Relaxed structures: In0.875Ga0.125As/Al0.5625Ga0.4375As0.6875Sb0.3125 on In0.375Al0.625As(001)

Each layer is strained to the substrate's lattice, and an alloy is one quasirandom cell.

Bulk Al0.5625Ga0.4375As0.6875Sb0.3125, strained in its (001) plane (9 Al, 11 As, 7 Ga and 5 Sb atoms), relaxed in r2SCAN+rVV10:
32
Lattice="8.235 0 0 0 8.235 0 0 0 11.5899" pbc="T T T"
Al 4.101 0.007 0.742
Ga 4.119 4.104 0.757
Al 0.013 8.139 0.835
Al 8.234 4.205 0.854
As 2.089 0.006 2.175
As 2.091 4.113 2.174
As 6.143 4.121 2.172
As 6.144 8.231 2.172
Al 2.166 6.173 3.508
Ga 6.066 6.159 3.549
Al 2.07 2.063 3.571
Ga 6.166 2.078 3.591
As 0.019 2.094 4.974
As 4.103 2.073 4.987
Sb 0.007 6.158 4.996
As 4.095 6.159 4.989
Ga 4.116 8.224 6.334
Al 8.233 0.122 6.421
Ga 4.048 4.127 6.414
Ga 0.087 4.028 6.517
As 2.102 4.123 7.953
Sb 6.151 4.118 7.971
Sb 2.094 8.231 7.965
Sb 6.139 8.223 7.971
Al 2.178 2.164 9.428
Ga 6.052 2.057 9.519
Al 2.069 6.075 9.498
Al 6.175 6.166 9.607
Sb 0.008 2.068 10.93
As 4.09 2.07 10.957
As 0.027 6.157 10.952
As 4.097 6.158 10.952

A superlattice of the two layers (14 Al, 42 As, 13 Ga, 21 In and 6 Sb atoms), relaxed in r2SCAN:
96
Lattice="8.235 0 0 0 8.235 0 0 0 36.1459" pbc="T T T"
In 4.112 0.022 0.674
In 8.232 0.094 0.741
In 8.229 4.022 0.737
Ga 4.117 4.09 0.662
As 2.17 4.077 2.193
As 6.057 4.085 2.186
As 2.073 0.037 2.3
As 6.154 0.027 2.286
In 2.071 6.149 3.807
In 6.157 6.149 3.803
In 2.094 2.083 3.907
In 6.133 2.082 3.869
As 4.117 6.171 5.42
As 8.227 6.162 5.394
As 4.137 2.06 5.523
As 8.209 2.069 5.455
In 8.203 4.141 7.04
In 8.202 8.208 7.042
In 4.141 4.153 7.061
In 4.138 8.195 7.06
As 2.051 4.12 8.593
As 2.059 8.232 8.615
As 6.176 4.218 8.696
As 6.161 8.129 8.718
In 2.082 2.074 10.193
In 6.155 2.071 10.194
In 2.075 6.161 10.195
Ga 6.156 6.157 10.204
As 8.137 6.174 11.644
As 0.002 2.053 11.743
As 4.208 6.086 11.738
As 4.119 2.153 11.834
Ga 4.138 4.141 13.278
In 8.219 4.144 13.281
In 4.136 8.211 13.288
In 8.214 8.201 13.283
As 6.082 4.13 14.79
As 2.156 4.152 14.755
As 2.055 8.209 14.853
As 6.179 8.225 14.893
In 2.067 2.086 16.38
In 6.172 2.088 16.419
In 2.084 6.155 16.448
In 6.156 6.15 16.452
As 0.01 2.077 18.019
As 4.112 2.054 18.009
As 0.001 6.163 18.049
As 4.122 6.176 18.087
Al 4.125 0.03 19.408
Al 8.233 0.011 19.395
Al 0.007 4.111 19.409
Ga 4.118 4.082 19.398
As 2.067 0.033 20.776
As 6.174 0.027 20.808
As 2.072 4.093 20.785
As 6.168 4.096 20.779
Al 2.144 6.179 22.098
Ga 6.102 6.155 22.149
Al 2.07 2.064 22.207
Ga 6.173 2.087 22.238
As 0.026 2.099 23.622
As 4.104 2.075 23.624
Sb 0.017 6.161 23.633
As 4.099 6.161 23.572
Ga 4.054 4.14 25.038
Ga 4.12 8.214 24.96
Al 0.001 0.125 25.06
Ga 0.096 4.033 25.16
As 2.11 4.129 26.595
Sb 6.155 4.123 26.614
Sb 2.099 8.229 26.602
Sb 6.141 8.221 26.61
Al 2.177 2.164 28.069
Al 2.067 6.078 28.143
Ga 6.055 2.056 28.167
Al 6.18 6.171 28.258
Sb 0.013 2.063 29.594
As 4.086 2.072 29.601
As 0.031 6.164 29.613
As 4.095 6.159 29.593
Al 4.092 0.005 30.972
Ga 4.117 4.107 30.995
Al 0.001 4.21 31.104
Al 0.024 8.136 31.109
As 2.096 4.118 32.428
As 6.136 4.127 32.419
As 6.118 8.226 32.408
As 2.118 8.232 32.456
Al 2.081 2.076 33.842
Ga 6.147 2.068 33.828
Al 2.199 6.157 33.802
Ga 6.027 6.168 33.807
As 8.231 2.056 35.166
Sb 8.225 6.177 35.197
As 4.114 2.144 35.269
As 4.106 6.087 35.334
